Relaxed surfaces of Ta5Si3 (I4/mcm)

Miller indices refer to the conventional cell with roughly a = 6.5 Å, c = 11.9 Å. A slab's termination, or an adsorbate's site, needn't be the most stable one. Unless it was free, the lattice is the bulk crystal's, which may come from another functional.

A (001) slab (12 Si and 20 Ta atoms), relaxed in r2SCAN with the first 16 atoms held:
32
Lattice="6.5283 0 0 0 6.5283 0 0 0 25.5681" pbc="T T F"
Ta 0 0 10.414
Si 2.418 0.846 10.414
Si 5.682 2.418 10.414
Ta 3.264 3.264 10.414
Si 0.846 4.11 10.414
Si 4.11 5.682 10.414
Ta 4.342 1.078 12.19
Ta 1.078 2.186 12.19
Ta 5.451 4.342 12.19
Ta 2.186 5.451 12.19
Si 0 0 13.378
Si 3.264 3.264 13.378
Ta 2.186 1.078 14.565
Ta 5.451 2.186 14.565
Ta 1.078 4.342 14.565
Ta 4.342 5.451 14.565
Si 0 0 7.662
Si 3.264 3.264 7.662
Ta 4.38 1.116 8.68
Ta 1.116 2.148 8.68
Ta 5.413 4.38 8.68
Ta 2.148 5.413 8.68
Si 4.102 0.838 16.342
Si 0.838 2.427 16.342
Si 5.691 4.102 16.342
Si 2.427 5.691 16.342
Ta 0 0 16.392
Ta 3.264 3.264 16.392
Ta 2.166 1.098 18.007
Ta 5.43 2.166 18.007
Ta 1.098 4.362 18.007
Ta 4.362 5.43 18.007

A (312) slab (36 Si and 60 Ta atoms), relaxed in r2SCAN:
96
Lattice="7.5131 0 0 3.6809 17.2474 0 0 0 26.7162" pbc="T T F"
Si 6.987 9.726 7.618
Ta 9.056 8.261 7.772
Ta 8.527 5.504 7.92
Si 7.244 14.626 7.87
Si 1.385 0.292 8.312
Si 6.133 4.616 8.315
Ta 6.516 12.209 8.405
Ta 9.3 11.041 8.458
Ta 4.698 14.891 8.456
Ta 7.722 2.613 8.556
Si 3.848 7.406 8.584
Ta 6.507 7.199 8.836
Ta 4.731 10.027 8.952
Si 4.03 12.523 9.235
Ta 9.329 14.082 9.361
Si 2.373 3.97 9.506
Ta 7.427 16.767 9.463
Ta 4.729 2.633 9.566
Ta 10.276 17.025 9.609
Si 2.551 9.093 9.943
Ta 4.626 5.507 10.296
Ta 1.836 6.623 10.259
Ta 7.486 9.448 10.26
Si 8 12.06 10.387
Ta 6.54 14.198 10.45
Si 5.098 16.342 10.463
Ta 1.88 1.633 10.678
Ta 7.476 4.528 10.709
Si 6.85 1.994 10.858
Ta 4.633 8.395 11.308
Ta 2.77 11.295 11.323
Si 6.985 7.083 11.439
Si 8.862 15.709 11.425
Ta 5.595 11.498 11.461
Ta 3.696 14.329 11.477
Si 5.342 3.584 11.876
Ta 4.696 1.046 12.079
Ta 2.771 3.918 12.159
Si 3.297 6.462 12.339
Ta 7.5 0 12.384
Ta 1.863 8.627 12.41
Si 7.946 10.765 12.428
Ta 8.41 13.335 12.623
Ta 6.487 16.22 12.641
Si 5.837 13.682 12.854
Ta 7.491 2.88 13.262
Ta 5.594 5.73 13.276
Si 4.177 10.153 13.349
Si 2.34 1.548 13.367
Ta 8.436 5.97 13.44
Ta 6.539 8.82 13.454
Si 4.361 15.265 13.862
Ta 3.711 12.728 14.075
Ta 9.302 15.613 14.093
Si 6.084 0.935 14.288
Ta 4.654 3.073 14.306
Ta 6.53 11.7 14.333
Si 3.22 5.238 14.378
Ta 3.746 7.782 14.557
Ta 9.334 10.654 14.637
Si 8.689 8.116 14.84
Ta 6.502 14.619 15.239
Ta 0.922 0.202 15.255
Si 7.045 4.617 15.277
Si 8.849 13.239 15.291
Ta 3.748 0.405 15.393
Ta 1.884 3.305 15.409
Si 7.18 9.706 15.859
Ta 6.554 7.172 16.007
Ta 4.637 10.067 16.038
Si 5.1 12.605 16.253
Ta 3.658 14.75 16.267
Si 9.711 16.887 16.329
Ta 1.892 6.193 16.42
Ta 6.544 2.252 16.456
Ta 4.681 5.077 16.458
Si 3.966 2.607 16.773
Ta 7.435 11.922 17.107
Si 4.144 7.73 17.21
Ta 9.301 9.067 17.15
Ta 2.771 12.181 17.253
Ta 8.382 14.866 17.355
Si 6.168 16.424 17.481
Ta 1.786 1.674 17.764
Ta 7.523 4.501 17.88
Si 2.669 4.294 18.133
Ta 6.308 9.087 18.161
Ta 4.731 0.659 18.258
Ta 5.5 14.057 18.26
Ta 3.682 16.738 18.311
Si 7.898 7.084 18.401
Si 5.132 11.408 18.405
Ta 5.503 6.196 18.796
Si 10.467 14.321 18.846
Ta 4.974 3.439 18.945
Si 7.044 1.974 19.098

A (314) slab (42 Si and 70 Ta atoms), relaxed in r2SCAN with the first 39 atoms held:
112
Lattice="7.5131 0 0 -1.8404 19.8497 0 0 0 27.1488" pbc="T T F"
Ta 4.66 5.454 11.566
Ta 5.597 8.771 11.582
Ta 0.92 8.69 11.788
Ta 1.857 12.008 11.804
Si 3.259 9.844 12.124
Ta -0.953 13.519 12.125
Ta -0.016 16.837 12.141
Si 4.179 0.953 12.532
Ta 1.84 5.915 12.532
Si -0.498 10.878 12.532
Si 3.994 13.371 12.501
Ta 4.677 15.84 12.532
Si 5.36 18.309 12.563
Si 0.422 1.987 12.94
Ta 1.857 14.843 12.923
Ta 2.793 18.161 12.939
Ta 2.761 3.141 13.276
Ta -0.016 19.673 13.26
Ta 5.597 3.059 13.482
Ta 6.534 6.377 13.498
Si 0.422 4.213 13.818
Ta 3.724 7.889 13.819
Ta 4.66 11.206 13.835
Ta 6.517 0.285 14.226
Si 4.179 5.247 14.226
Si 1.158 7.741 14.195
Ta 1.84 10.209 14.226
Si -0.498 15.172 14.226
Si 2.523 12.678 14.257
Ta 6.534 9.212 14.617
Ta -0.043 12.53 14.633
Si 3.259 16.206 14.634
Ta 4.66 14.042 14.954
Ta 5.597 17.36 14.97
Ta 3.697 0.746 15.192
Ta 0.92 17.278 15.176
Ta 0.888 2.258 15.513
Ta 1.824 5.576 15.529
Si 3.259 18.432 15.512
Ta 4.95 2.882 7.607
Si 5.237 17.93 7.58
Si 1.425 18.815 7.691
Ta 5.44 15.468 8.039
Ta 2.858 16.754 8.338
Si 3.233 1.255 8.397
Ta 5.581 0.105 8.474
Ta 0.933 0.09 8.566
Ta 1.775 3.383 8.579
Si 3.925 4.888 8.713
Ta 6.58 4.93 8.882
Si 5.369 9.751 8.97
Ta -0.029 17.153 9.042
Si 6.986 2.262 9.1
Ta -0.018 8.3 9.054
Ta 4.791 7.257 9.206
Si 2.342 12.219 9.252
Si 6.068 13.235 9.298
Ta 2.701 9.612 9.596
Ta 1.794 6.216 9.652
Ta -0.051 11.079 9.925
Ta 0.922 14.403 9.91
Ta 3.772 14.366 10.136
Ta 4.64 17.623 10.186
Ta 4.655 2.614 10.361
Si -1.378 15.454 10.436
Ta 1.85 19.178 10.403
Ta 4.639 11.563 10.732
Ta 1.862 1.611 10.813
Si -0.676 18.957 10.824
Si 2.581 4.097 10.858
Si -0.522 6.572 10.896
Si 2.293 16.513 10.854
Si 3.275 7.626 11.203
Ta 6.534 0.63 11.257
Ta -0.056 3.93 11.265
Si 5.767 2.111 15.896
Si -0.32 7.086 15.931
Si 4.212 9.522 15.915
Si -0.485 19.458 15.86
Ta 6.517 4.58 15.961
Ta 1.834 14.516 15.957
Si 0.406 10.548 16.334
Ta 3.705 3.631 16.447
Ta 4.669 6.869 16.352
Ta 1.881 8.412 16.569
Ta 2.766 11.706 16.638
Ta 5.583 11.623 16.911
Ta -0.943 14.991 16.868
Ta 4.707 19.84 17.107
Si 0.357 12.764 17.19
Ta 3.832 16.496 17.171
Ta 1.736 18.873 17.527
Si 4.208 13.873 17.637
Si 1.41 3.949 17.717
Ta 6.576 8.852 17.75
Ta -0.932 17.784 17.83
Ta 1.706 1.203 17.857
Si 4.377 1.431 17.923
Si 1.275 16.397 17.869
Ta 6.685 2.799 18.136
Ta -0.069 6.123 18.202
Si 5.112 4.852 18.337
Ta 2.797 6.181 18.277
Ta 3.746 9.289 18.523
Ta 1.797 14.038 18.734
Ta 0.972 10.813 18.836
Si 5.124 7.12 19.044
Si 1.334 8.198 19.161
Ta -1.11 13.199 19.214
Ta 3.618 11.968 19.334
Si -0.402 15.708 19.408
Si 5.855 10.694 19.505

A (100) slab (24 Si and 40 Ta atoms), relaxed in r2SCAN with the first 22 atoms held:
64
Lattice="6.5283 0 0 0 11.8553 0 0 0 27.1104" pbc="T T F"
Si 0.846 0 11.56
Si 5.682 5.928 11.56
Ta 5.451 1.777 11.792
Ta 1.078 4.151 11.792
Ta 1.078 7.704 11.792
Ta 5.451 10.079 11.792
Ta 2.186 1.777 12.901
Ta 4.342 4.151 12.901
Ta 4.342 7.704 12.901
Ta 2.186 10.079 12.901
Si 4.11 0 13.132
Si 2.418 5.928 13.132
Ta 0 0 13.978
Si 0 2.964 13.978
Ta 0 5.928 13.978
Si 0 8.891 13.978
Si 2.418 0 14.825
Si 4.11 5.928 14.825
Ta 4.342 1.777 15.056
Ta 2.186 4.151 15.056
Ta 2.186 7.704 15.056
Ta 4.342 10.079 15.056
Ta 6.504 0 7.516
Ta 0.025 5.928 7.516
Si 0 2.964 7.554
Si 0 8.891 7.554
Si 2.485 0 8.078
Si 4.044 5.928 8.078
Ta 4.414 1.703 8.657
Ta 2.115 4.225 8.657
Ta 2.115 7.631 8.657
Ta 4.414 10.152 8.657
Ta 1.119 1.737 9.619
Ta 5.409 4.191 9.619
Ta 5.409 7.664 9.619
Ta 1.119 10.119 9.619
Si 5.734 0 9.889
Si 0.794 5.928 9.889
Ta 3.271 0 10.693
Si 3.264 2.964 10.692
Ta 3.257 5.928 10.693
Si 3.264 8.891 10.692
Ta 1.079 1.766 16.187
Ta 5.449 4.162 16.187
Ta 5.449 7.693 16.187
Ta 1.079 10.09 16.187
Si 5.717 0 16.475
Si 0.812 5.928 16.475
Si 3.264 2.964 17.133
Si 3.264 8.891 17.133
Ta 3.264 0 17.249
Ta 3.264 5.928 17.249
Ta 5.411 1.859 18.259
Ta 1.117 4.069 18.259
Ta 1.117 7.786 18.259
Ta 5.411 9.997 18.259
Si 0.797 0 18.398
Si 5.732 5.928 18.398
Ta 2.42 1.777 19.229
Ta 4.108 4.151 19.229
Ta 4.108 7.704 19.229
Ta 2.42 10.078 19.229
Si 4.178 0 19.814
Si 2.35 5.928 19.814

A (215) slab (36 Si and 60 Ta atoms), relaxed in r2SCAN with the first 35 atoms held:
96
Lattice="11.9031 0 0 -2.9519 11.5313 0 0 0 25.9333" pbc="T T F"
Ta 7.096 2.493 11.131
Ta 10.103 6.331 11.114
Si -2.105 9.026 11.121
Si -0.198 4.26 11.343
Ta 4.715 0.018 11.426
Si 9.451 1.424 11.377
Ta 4.742 11.103 11.581
Ta 7.721 10.656 11.736
Si 0.731 6.414 11.82
Si 2.985 9.25 11.786
Si 2.638 1.648 12.041
Ta 2.333 4.343 12.049
Ta 5.34 8.181 12.031
Ta -0.048 1.868 12.344
Ta 9.484 3.726 12.502
Ta 7.113 5.584 12.659
Ta 4.732 3.108 12.954
Si 4.428 5.803 12.962
Ta -1.226 10.802 12.972
Si 6.335 1.037 13.183
Si 1.129 9.733 13.217
Ta 8.295 8.327 13.267
Ta -0.629 7.88 13.422
Si 9.517 6.027 13.626
Ta 2.35 7.433 13.577
Si 7.263 3.191 13.66
Ta 8.866 1.12 13.889
Ta -0.031 4.958 13.872
Si 6.218 9.957 13.882
Ta 3.533 10.176 14.185
Ta 4.114 0.503 14.342
Ta 1.743 2.361 14.5
Si 10.96 2.58 14.802
Ta 5.306 7.579 14.812
Ta 8.312 11.417 14.795
Si 8.418 7.823 7.482
Ta 5.984 8.749 7.61
Si -1.37 10.729 7.592
Si 4.818 4.183 7.912
Ta 3.693 6.684 7.922
Si 2.424 1.33 8.041
Ta 6.645 5.989 8.001
Ta 9.526 5.675 8.348
Si 1.518 8.112 8.42
Ta 7.169 3.167 8.522
Ta -1.206 8.353 8.719
Ta 0.988 10.802 8.71
Ta 8.338 10.079 8.772
Ta 8.779 0.464 9.058
Si 6.195 0.674 9.225
Si 2.856 4.601 9.231
Ta 0.451 5.819 9.285
Ta 3.61 9.506 9.333
Si 11.268 0.998 9.559
Si 5.267 7.444 9.618
Ta 9.978 3.291 9.694
Ta 4.121 2.289 9.762
Ta 1.167 2.797 9.755
Si 6.135 9.648 9.968
Ta 7.743 7.578 10.188
Ta -1.286 11.432 10.236
Si 7.968 4.898 10.275
Ta 5.296 5.037 10.483
Ta 2.958 6.921 10.631
Ta 0.55 8.81 10.856
Si 7.662 6.552 15.016
Si -2.018 9.337 14.998
Ta 2.962 5.106 15.179
Ta 5.899 4.675 15.279
Si 4.112 2.806 15.45
Ta 8.923 4.218 15.389
Si -1.097 11.49 15.516
Si 0.898 6.7 15.663
Ta 0.537 9.388 15.72
Ta 6.591 1.72 15.856
Ta -1.751 6.915 15.974
Ta 7.714 8.825 16.284
Ta 5.367 10.646 16.297
Ta 2.986 8.148 16.532
Ta 0.056 4.324 16.588
Si 2.619 10.873 16.576
Ta 9.489 1.889 16.84
Ta 0.466 1.457 17.033
Ta 3.547 0.922 17.066
Si 4.575 6.186 17.162
Si 2.331 3.214 17.357
Ta 7.216 6.19 17.416
Ta -1.872 9.953 17.444
Si 5.484 8.322 17.51
Si 7.639 11.174 17.495
Si 7.494 3.54 17.645
Ta 4.879 3.721 17.626
Ta 2.169 5.744 17.875
Ta 0.05 7.566 17.918
Ta 9.699 4.972 18.012
Si 9.247 7.598 18.375
